Relaxed crystal structures

CaNdNi6 (P4/mmm), relaxed in r2SCAN:
{"group": "P4/mmm", "cell": {"a": 3.683, "c": 9.456}, "sites": [["Ca", "1a", 0, 0, 0], ["Nd", "1b", 0, 0, 0.5], ["Ni", "2h", 0.5, 0.5, 0.1195], ["Ni", "4i", 0, 0.5, 0.2691]]}

CaNdNi6 (R3m), relaxed in r2SCAN:
{"group": "R3m", "cell": {"a": 4.974, "c": 48.556}, "sites": [["Nd", "3a", 0, 0, 0], ["Nd", "3a", 0, 0, 0.5018], ["Nd", "3a", 0, 0, 0.0718], ["Ca", "3a", 0, 0, 0.93], ["Ca", "3a", 0, 0, 0.5722], ["Ca", "3a", 0, 0, 0.4319], ["Ni", "3a", 0, 0, 0.2513], ["Ni", "3a", 0, 0, 0.7516], ["Ni", "3a", 0, 0, 0.1678], ["Ni", "3a", 0, 0, 0.8353], ["Ni", "3a", 0, 0, 0.6675], ["Ni", "3a", 0, 0, 0.3348], ["Ni", "9b", 0.5006, 0.4994, 0.0414], ["Ni", "9b", 0.499, 0.501, 0.9608], ["Ni", "9b", 0.5011, 0.4989, 0.5418], ["Ni", "9b", 0.4991, 0.5009, 0.4613]]}

CaNdNi6 (Pm), relaxed in r2SCAN:
{"group": "Pm", "cell": {"a": 8.614, "b": 4.975, "c": 8.585, "beta": 109.53}, "sites": [["Nd", "1a", 0, 0, 0], ["Nd", "1b", 0.5016, 0.5, 0.0064], ["Nd", "1a", 0.143, 0, 0.4302], ["Ca", "1b", 0.6431, 0.5, 0.4298], ["Ca", "1a", 0.8551, 0, 0.5814], ["Ca", "1b", 0.3669, 0.5, 0.5862], ["Ni", "1a", 0.5012, 0, 0.5063], ["Ni", "1b", 0.0025, 0.5, 0.5072], ["Ni", "1a", 0.3341, 0, 0.0036], ["Ni", "1a", 0.6697, 0, 0.0091], ["Ni", "1b", 0.8349, 0.5, 0.0044], ["Ni", "1b", 0.1683, 0.5, 0.0077], ["Ni", "1b", 0.082, 0.5, 0.2477], ["Ni", "1a", 0.5809, 0, 0.2477], ["Ni", "2c", 0.3324, 0.2487, 0.2472], ["Ni", "2c", 0.8329, 0.2511, 0.2481], ["Ni", "1b", 0.9217, 0.5, 0.7635], ["Ni", "1a", 0.4224, 0, 0.765], ["Ni", "2c", 0.6713, 0.2483, 0.7654], ["Ni", "2c", 0.1702, 0.2511, 0.7633]]}

CaNdNi6 (P3m1), relaxed in r2SCAN:
{"group": "P3m1", "cell": {"a": 4.975, "c": 16.192}, "sites": [["Nd", "1b", "1/3", "2/3", 0.252], ["Nd", "1c", "2/3", "1/3", 0.7469], ["Nd", "1b", "1/3", "2/3", 0.0369], ["Ca", "1b", "1/3", "2/3", 0.4617], ["Ca", "1c", "2/3", "1/3", 0.5358], ["Ca", "1c", "2/3", "1/3", 0.9561], ["Ni", "1a", 0, 0, -0.0028], ["Ni", "1a", 0, 0, 0.4982], ["Ni", "1a", 0, 0, 0.2487], ["Ni", "1a", 0, 0, 0.7474], ["Ni", "1b", "1/3", "2/3", 0.7475], ["Ni", "1c", "2/3", "1/3", 0.2487], ["Ni", "3d", 0.8338, 0.1662, 0.1279], ["Ni", "3d", 0.834, 0.166, 0.3696], ["Ni", "3d", 0.1659, 0.8341, 0.6269], ["Ni", "3d", 0.1662, 0.8338, 0.8681]]}

CaNdNi6 (R-3m), relaxed in r2SCAN:
{"group": "R-3m", "cell": {"a": 4.973, "c": 97.211}, "sites": [["Nd", "6c", 0, 0, 0.1252], ["Nd", "6c", 0, 0, 0.3763], ["Nd", "6c", 0, 0, 0.3407], ["Ca", "6c", 0, 0, 0.09], ["Ca", "6c", 0, 0, 0.5889], ["Ca", "6c", 0, 0, 0.8395], ["Ni", "3a", 0, 0, 0], ["Ni", "3b", 0, 0, 0.5], ["Ni", "6c", 0, 0, 0.2496], ["Ni", "6c", 0, 0, 0.0423], ["Ni", "6c", 0, 0, 0.2914], ["Ni", "6c", 0, 0, 0.5417], ["Ni", "6c", 0, 0, 0.7921], ["Ni", "18h", 0.5013, 0.4987, 0.1051], ["Ni", "18h", 0.5005, 0.4995, 0.3553], ["Ni", "18h", 0.5007, 0.4993, 0.6043], ["Ni", "18h", 0.5012, 0.4988, 0.8547]]}
